Relaxed structures: amorphous Co61B34W5

A learned potential made each cell by melting and quenching, and DFT then relaxed it at 0 K.

A cell of the glass, with its volume free (B34Co60W5), relaxed in r2SCAN:
99
Lattice="9.6563 0 0 0 9.6563 0 0 0 9.6563" pbc="T T T"
B 3.618 5.047 0.217
Co 7.915 5.449 0.233
Co 3.188 7.166 0.169
Co 0.994 1.402 0.396
W 0.185 7.316 0.392
B 5.069 6.067 0.578
Co 7.312 7.794 0.573
B 3.49 9.09 0.683
B 4.918 0.419 1.03
Co 6.957 0.472 1.031
B 8.707 1.594 1.129
Co 7.408 3.146 1.132
Co 3.569 1.936 1.329
B 0.097 5.151 1.41
Co 5.1 3.869 1.537
Co 5.153 7.946 1.451
Co 2.296 3.902 1.594
Co 9 9.208 1.689
Co 1.751 8.997 1.756
Co 6.331 5.835 2.133
Co 9.625 3.174 2.25
B 8.134 4.743 2.203
Co 3.819 5.771 2.218
B 3.256 7.712 2.238
B 0.236 1.163 2.337
Co 1.475 6.248 2.39
Co 8.536 6.768 2.458
Co 5.585 1.806 2.585
B 6.8 7.67 2.758
Co 3.899 9.631 2.829
Co 1.994 1.672 2.894
B 0.439 7.962 2.863
Co 7.932 1.32 3.098
Co 6.922 3.742 3.519
B 8.157 8.683 3.459
Co 6.199 9.37 3.52
Co 4.159 3.531 3.563
B 5.191 5.26 3.694
Co 4.912 7.303 3.761
W 1.749 3.802 4.019
Co 9.222 4.973 3.964
Co 2.302 7.938 4.035
Co 0.332 0.031 4.081
B 2.506 0.258 4.192
B 1.343 6.157 4.42
Co 7.031 6.048 4.588
Co 9.335 7.339 4.682
W 9.064 2.511 4.825
Co 3.331 5.703 4.782
B 1.487 1.585 4.879
Co 6.179 1.907 4.935
Co 3.652 1.774 5.068
B 6.394 8.076 5.099
Co 4.432 9.113 5.268
B 7.577 4.155 5.441
Co 7.767 9.586 5.442
Co 5.387 4.267 5.462
B 3.254 3.943 5.759
B 3.312 7.463 5.779
B 8.763 5.547 5.892
Co 1.132 4.973 6.029
Co 5.181 6.773 6.133
Co 2.034 9.633 6.092
B 9.54 8.715 6.226
Co 1.393 7.311 6.379
Co 1.812 2.664 6.512
Co 7.839 7.405 6.554
B 7.693 1.498 6.712
Co 9.63 1.012 6.8
B 6.022 8.531 6.909
Co 5.454 0.831 6.998
B 3.411 1.091 6.961
Co 8.966 3.559 7.031
Co 6.603 3 7.146
B 5.103 5.083 7.215
Co 7.148 5.262 7.182
Co 4.183 3.056 7.356
Co 3.138 5.726 7.404
Co 3.681 8.357 7.575
B 0.032 7.886 7.833
B 1.103 4.189 7.89
Co 9.52 5.832 7.87
B 1.84 1.188 7.953
B 0.558 2.383 8.179
W 7.811 9.266 8.213
B 1.679 7 8.315
Co 5.879 6.914 8.456
B 8.049 6.988 8.545
Co 8.309 1.883 8.785
B 7.545 3.816 8.776
Co 1.641 8.996 8.801
Co 3.563 0.931 8.92
Co 2.312 3.058 8.942
Co 5.578 4.578 8.967
Co 5.479 9.082 8.993
W 5.814 2.015 9.258
B 4.099 3.345 9.524
Co 1.656 5.352 9.51
Co 9.583 3.719 9.584

A cell of the glass, with its volume free (B34Co62W5), relaxed in r2SCAN:
101
Lattice="9.746 0 0 0 9.746 0 0 0 9.746" pbc="T T T"
B 8.389 1.305 0.038
W 5.143 5.49 0.04
Co 0.795 1.227 0.062
Co 5.068 0.263 0.151
Co 2.597 5.832 0.18
B 7.313 9.585 0.436
B 8.916 4.517 0.592
Co 0.779 8.31 0.601
Co 4.407 7.716 0.939
Co 2.761 9.58 0.99
Co 1.478 3.782 1.108
Co 8.187 7.743 1.082
B 6.579 6.668 1.267
W 6.619 1.752 1.526
Co 8.964 2.67 1.502
Co 0.312 6.093 1.519
Co 6.959 4.342 1.553
Co 3.909 4.251 1.729
Co 8.912 0.228 1.754
Co 3.903 1.843 1.875
B 3.731 6.232 2.084
Co 6.301 8.885 2.115
B 4.382 9.492 2.137
B 1.18 9.357 2.238
Co 1.455 1.599 2.344
B 9.142 4.477 2.316
B 2.176 5.363 2.259
Co 2.215 7.498 2.327
B 9.704 8.04 2.425
Co 5.513 5.873 2.88
Co 7.964 6.022 2.922
B 0.476 3.15 3.152
Co 5.423 3.265 3.222
B 9.266 1.682 3.313
Co 2.698 3.52 3.509
Co 8.072 8.303 3.543
Co 2.703 9.593 3.574
Co 5.099 0.758 3.73
Co 7.452 0.886 3.702
Co 8.068 3.408 3.674
Co 4.492 7.951 3.656
Co 0.722 4.964 3.788
B 3.38 1.729 3.943
Co 0.192 9.684 3.989
Co 2.995 5.952 4.066
Co 0.568 7.232 4.207
B 6.256 8.96 4.455
Co 1.494 1.811 4.796
B 6.58 2.487 4.875
B 4.125 4.601 4.851
Co 6.605 6.969 4.886
B 0.04 3.626 5.138
Co 6.097 4.626 5.177
Co 8.484 5.494 5.179
B 4.711 6.313 5.153
B 8.136 9.4 5.231
Co 4.499 2.7 5.395
B 8.557 7.494 5.362
B 1.62 9.541 5.375
Co 8.757 1.794 5.474
B 7.852 3.643 5.624
Co 3.595 0.439 5.737
Co 2.275 4.135 5.76
W 2.652 7.639 5.828
Co 6.263 0.71 5.917
Co 4.954 8.209 6.126
Co 0.858 5.917 6.205
Co 0.047 8.675 6.296
B 0.805 2.569 6.44
B 2.751 2.249 6.469
B 8.173 0.436 6.825
B 7.374 4.849 6.907
Co 7.234 8.418 6.854
Co 6.649 2.877 7.025
Co 9.215 4.006 7.103
Co 1.582 0.763 7.244
Co 5.997 6.263 7.229
Co 8.661 6.606 7.37
Co 4.571 1.594 7.609
Co 4.147 4.35 7.604
B 2.373 5.606 7.588
B 5.474 9.409 7.641
Co 9.148 1.811 7.883
Co 3.874 6.918 8.136
Co 1.374 7.433 8.094
Co 3.505 9.191 8.104
W 1.84 3.379 8.214
B 6.238 4.413 8.223
Co 6.882 0.861 8.404
W 8.991 9.091 8.649
Co 0.394 5.27 8.901
B 1.662 9.369 8.907
Co 6.359 8.028 9.135
Co 7.651 3.268 9.198
Co 7.623 5.791 9.307
Co 3.113 1.655 9.377
B 9.696 3.21 9.375
B 9.356 6.982 9.365
Co 5.264 2.895 9.53
B 2.665 7.917 9.588
B 3.443 3.735 9.664

A cell of the glass, with its volume free (B34Co60W5), relaxed in r2SCAN:
99
Lattice="9.6674 0 0 0 9.6674 0 0 0 9.6674" pbc="T T T"
Co 4.918 5.277 0.122
B 5.637 1.5 0.167
Co 7.039 3.953 0.31
Co 1.628 3.597 0.399
Co 7.315 9.071 0.411
B 3.656 3.799 0.571
B 2.817 5.391 0.869
Co 8.897 7.295 0.875
B 1.256 7.931 0.913
W 2.836 9.655 1.06
Co 0.055 0.115 1.246
Co 7.451 1.733 1.206
B 1.206 1.887 1.449
B 8.344 5.286 1.374
Co 5.225 2.853 1.483
Co 9.178 3.312 1.462
Co 6.545 6.183 1.525
Co 4.869 7.784 1.601
Co 0.731 5.5 1.659
Co 5.602 0.325 2.045
Co 2.602 7.046 2.236
Co 3.002 2.74 2.317
B 7.877 0.198 2.401
Co 4.435 5.157 2.461
Co 7.042 3.94 2.612
B 1.478 8.65 2.564
B 2.397 5.102 2.699
Co 7.166 8.15 2.839
B 9.08 4.698 2.908
B 4.366 1.521 3.193
Co 8.972 1.695 3.211
Co 1.546 0.949 3.318
Co 0.998 3.55 3.312
B 5.708 6.57 3.296
Co 3.614 9.24 3.329
B 4.792 3.359 3.387
Co 7.803 5.987 3.527
B 5.324 8.338 3.531
Co 9.416 8.829 3.491
W 6.552 1.909 3.872
W 0.793 6.136 4.208
Co 3.115 4.331 4.35
B 2.39 2.467 4.419
Co 8.436 3.788 4.569
Co 5.85 4.777 4.58
B 8.387 7.507 4.58
Co 1.906 8.362 4.567
W 3.846 6.789 4.676
Co 5.129 0.005 5.131
Co 6.35 7.462 5.058
Co 7.89 9.609 5.122
B 0.542 0.093 5.197
Co 4.472 2.464 5.199
Co 0.474 2.078 5.251
B 0.782 4.217 5.251
B 8.113 1.968 5.597
Co 2.65 0.9 5.66
B 2.435 5.342 5.936
Co 8.112 5.791 5.943
B 3.349 8.729 5.951
Co 0.09 7.887 6.055
B 6.587 1.149 6.155
B 5.501 6.126 6.253
B 7.896 7.934 6.278
Co 6.584 3.16 6.381
Co 2.164 3.346 6.482
Co 4.385 4.559 6.502
B 1.528 9.103 6.621
Co 9.072 3.477 6.842
Co 0.65 5.511 6.896
Co 2.328 7.174 6.918
Co 4.741 7.876 7.046
Co 9.26 0.601 7.1
B 6.657 7.1 7.111
Co 4.827 1.116 7.285
B 0.85 2.163 7.385
B 3.834 2.862 7.377
Co 6.824 9.141 7.433
B 2.572 1.704 7.628
Co 6.598 5.199 7.836
B 4.639 6.048 7.914
Co 2.992 9.424 7.931
B 7.555 3.441 8.123
Co 8.467 7.119 8.101
B 1.027 3.913 8.187
Co 2.926 4.862 8.347
Co 7.045 1.5 8.43
Co 5.345 3.266 8.548
Co 0.72 8.552 8.682
Co 1.312 1.124 9.049
Co 9.158 2.417 9.044
Co 9.045 4.817 9
B 8.796 0.346 9.062
Co 1.151 6.279 9.14
Co 6.063 7.298 9.073
W 3.355 7.372 9.317
Co 5.029 9.408 9.253
Co 3.562 1.957 9.415
B 7.52 5.987 9.535

A cell of the glass, with its volume free (B34Co62W5), relaxed in r2SCAN:
101
Lattice="9.7455 0 0 0 9.7455 0 0 0 9.7455" pbc="T T T"
B 5.13 8.9 0.09
Co 5.09 1.153 0.164
Co 7.176 6.01 0.349
Co 9.556 8.877 0.255
B 0.918 0.961 0.669
B 6.365 3.971 0.666
Co 3.141 9.136 0.711
Co 7.114 8.701 1.044
Co 0.678 5.392 1.064
Co 4.17 3.415 1.24
Co 0.372 2.884 1.291
Co 5.101 7.336 1.342
Co 8.561 1.111 1.444
B 2.124 3.91 1.404
W 3.159 5.934 1.681
Co 8.758 7.04 1.704
Co 1.304 7.591 1.841
Co 6.389 2.364 1.965
Co 8.232 4.533 2.061
Co 5.145 9.539 2.135
B 4.427 1.663 2.184
B 8.828 9.024 2.204
B 6.825 7.069 2.272
Co 1.15 0.067 2.445
B 6.988 0.418 2.395
W 5.717 5.057 2.432
B 3.268 0.369 2.526
Co 2.453 2.164 2.475
B 8.669 2.737 2.705
B 2.987 4.054 2.967
Co 3.358 8.18 2.991
B 9.66 5.931 3.07
Co 0.844 4.18 3.284
B 6.767 3.329 3.625
Co 9.609 7.997 3.72
Co 7.182 8.685 3.706
Co 0.41 1.839 3.841
Co 4.683 3.045 3.765
Co 5.291 7.123 3.795
Co 7.768 1.423 3.891
Co 7.784 6.248 3.865
Co 1.795 6.368 3.855
B 1.794 8.478 4.096
Co 5.479 0.783 4.173
Co 3.786 5.294 4.269
Co 2.847 0.647 4.499
Co 8.43 3.849 4.486
B 8.714 9.6 4.784
Co 2.457 3.143 4.851
Co 6.132 4.841 4.947
B 5.477 8.763 5.043
B 0.441 3.452 5.351
B 1.071 7.443 5.351
B 4.312 1.858 5.469
Co 0.776 9.498 5.476
B 1.315 1.725 5.648
Co 6.497 2.512 5.57
Co 0.046 5.605 5.575
W 3.449 7.826 5.58
B 7.752 5.701 5.803
Co 8.654 7.76 5.806
B 4.292 0.119 5.939
Co 8.964 1.636 6.044
B 4.595 5.878 5.964
Co 6.281 7.192 6.015
Co 7.072 9.728 6.035
Co 4.38 3.72 6.25
Co 2.283 5.263 6.212
Co 2.902 1.66 6.974
W 8.246 3.845 7.01
B 0.896 0.966 7.135
B 5.551 8.865 7.066
Co 0.952 3.105 7.245
Co 1.362 7.736 7.26
Co 5.268 1.187 7.36
B 7.304 1.687 7.36
Co 5.891 5.249 7.366
B 7.37 8.24 7.421
B 6.128 3.179 7.513
B 2.81 3.665 7.536
Co 9.194 9.244 7.551
Co 8.108 6.325 7.748
Co 3.637 6.308 7.764
Co 3.798 8.84 8.02
Co 0.655 5.548 8.093
Co 5.885 7.5 8.591
Co 1.638 0.028 8.691
Co 7.077 0.064 8.666
B 3.54 0.968 8.735
Co 4.439 3.154 8.65
W 9.27 1.714 8.799
B 6.872 4.431 8.82
B 7.999 7.875 9.102
Co 7.001 2.493 9.241
Co 2.528 4.698 9.249
Co 8.881 4.274 9.388
Co 1.875 7.199 9.407
Co 2.225 2.327 9.461
B 9.329 6.663 9.516
B 3.943 7.369 9.481
Co 4.913 5.36 9.578
